Relaxed crystal structures

Li2VF6 (P42/mnm), relaxed in r2SCAN+U:
{"group": "P4_2/mnm", "cell": {"a": 4.566, "c": 8.921}, "sites": [["V", "2a", 0, 0, 0], ["Li", "4e", 0, 0, 0.3321], ["F", "4f", 0.2809, 0.2809, 0], ["F", "8j", 0.305, 0.305, 0.3453]]}

RaVN2F4 (I-4m2), relaxed in r2SCAN+U:
{"group": "I-4m2", "cell": {"a": 6.911, "c": 5.3}, "sites": [["V", "2a", 0, 0, 0], ["Ra", "2c", 0, 0.5, 0.25], ["N", "4e", 0, 0, 0.3947], ["F", "8g", 0.2029, 0.2029, 0]]}

Ag2V2F15 (P-1), relaxed in r2SCAN+U:
{"group": "P-1", "cell": {"a": 5.38, "b": 5.552, "c": 10.03, "alpha": 98.54, "beta": 90, "gamma": 89.17}, "sites": [["Ag", "1a", 0, 0, 0], ["Ag", "1e", 0.5, 0.5, 0], ["V", "2i", 0.6568, 0.2867, 0.3512], ["F", "1h", 0.5, 0.5, 0.5], ["F", "2i", 0.7982, 0.0866, 0.2192], ["F", "2i", 0.5509, 0.4919, 0.2333], ["F", "2i", 0.748, 0.1085, 0.469], ["F", "2i", 0.91, 0.478, 0.3757], ["F", "2i", 0.3659, 0.1541, 0.3242], ["F", "2i", 0.1896, 0.3106, 0.0191], ["F", "2i", 0.3041, 0.813, 0.0466]]}

Ag2V2F15 (P-1), relaxed in r2SCAN+U:
{"group": "P-1", "cell": {"a": 5.298, "b": 5.726, "c": 9.764, "alpha": 93.09, "beta": 89.49, "gamma": 92.54}, "sites": [["Ag", "1a", 0, 0, 0], ["Ag", "1e", 0.5, 0.5, 0], ["V", "2i", 0.6564, 0.3064, 0.3541], ["F", "1h", 0.5, 0.5, 0.5], ["F", "2i", 0.7912, 0.1224, 0.23], ["F", "2i", 0.5688, 0.512, 0.216], ["F", "2i", 0.7392, 0.1314, 0.4815], ["F", "2i", 0.9107, 0.5051, 0.3736], ["F", "2i", 0.351, 0.1919, 0.3294], ["F", "2i", 0.1666, 0.3115, 0.037], ["F", "2i", 0.2933, 0.8414, 0.0539]]}

Ag2V2F15 (C2/m), relaxed in r2SCAN+U:
{"group": "C2/m", "cell": {"a": 7.75, "b": 8.387, "c": 9.46, "beta": 91.06}, "sites": [["Ag", "2a", 0, 0, 0], ["Ag", "2b", 0, 0.5, 0], ["V", "4i", 0.2991, 0, 0.3724], ["F", "2d", 0.5, 0, 0.5], ["F", "4i", 0.1251, 0, 0.2546], ["F", "4i", 0.4565, 0, 0.2209], ["F", "4i", 0.1747, 0, 0.5192], ["F", "8j", 0.3297, 0.2047, 0.3684], ["F", "4g", 0, 0.2311, 0], ["F", "4i", 0.2426, 0, 0.9383]]}

Au2V2F15 (P-1), relaxed in r2SCAN+U:
{"group": "P-1", "cell": {"a": 5.022, "b": 6.723, "c": 9.226, "alpha": 87.96, "beta": 93.63, "gamma": 106.88}, "sites": [["Au", "1a", 0, 0, 0], ["Au", "1e", 0.5, 0.5, 0], ["V", "2i", 0.564, 0.295, 0.3732], ["F", "1h", 0.5, 0.5, 0.5], ["F", "2i", 0.6053, 0.1171, 0.2555], ["F", "2i", 0.4159, 0.4405, 0.2163], ["F", "2i", 0.6873, 0.1925, 0.526], ["F", "2i", 0.8731, 0.483, 0.3385], ["F", "2i", 0.2116, 0.173, 0.3922], ["F", "2i", -0.0657, 0.2673, 0.0083], ["F", "2i", 0.6236, 0.834, 0.0397]]}

Au2V2F15 (C2/m), relaxed in r2SCAN+U:
{"group": "C2/m", "cell": {"a": 7.812, "b": 8.871, "c": 9.413, "beta": 87.42}, "sites": [["Au", "2a", 0, 0, 0], ["Au", "2b", 0, 0.5, 0], ["V", "4i", 0.2993, 0, 0.3836], ["F", "2d", 0.5, 0, 0.5], ["F", "4i", 0.1299, 0, 0.2734], ["F", "4i", 0.4583, 0, 0.2197], ["F", "4i", 0.1756, 0, 0.5376], ["F", "8j", 0.3333, 0.1929, 0.3765], ["F", "4g", 0, 0.2179, 0], ["F", "4i", 0.2408, 0, 0.9316]]}

Cu2V2F15 (P-1), relaxed in r2SCAN+U:
{"group": "P-1", "cell": {"a": 5.047, "b": 5.142, "c": 9.632, "alpha": 95.54, "beta": 89.55, "gamma": 89.57}, "sites": [["Cu", "1a", 0, 0, 0], ["Cu", "1e", 0.5, 0.5, 0], ["V", "2i", 0.6717, 0.2869, 0.3433], ["F", "1h", 0.5, 0.5, 0.5], ["F", "2i", 0.8316, 0.0719, 0.2196], ["F", "2i", 0.5827, 0.5036, 0.1958], ["F", "2i", 0.7598, 0.0894, 0.4683], ["F", "2i", 0.9193, 0.5154, 0.3687], ["F", "2i", 0.356, 0.1704, 0.313], ["F", "2i", 0.1931, 0.3041, 0.0294], ["F", "2i", 0.2982, 0.8091, 0.0452]]}

Ra2VNF6 (Cmmm), relaxed in r2SCAN+U:
{"group": "Cmmm", "cell": {"a": 6.513, "b": 24.174, "c": 6.544}, "sites": [["V", "4i", 0, 0.0999, 0], ["N", "4i", 0, 0.0242, 0], ["Ra", "4i", 0, 0.3145, 0], ["Ra", "4j", 0, 0.1844, 0.5], ["F", "16r", 0.2035, 0.1258, 0.2021], ["F", "8m", 0.25, 0.25, 0.2536]]}

RaVN2F4 (I-4m2), relaxed in HSE06:
{"group": "I-4m2", "cell": {"a": 6.938, "c": 5.349}, "sites": [["V", "2a", 0, 0, 0], ["Ra", "2c", 0, 0.5, 0.25], ["N", "4e", 0, 0, 0.3969], ["F", "8g", 0.2023, 0.2023, 0]]}
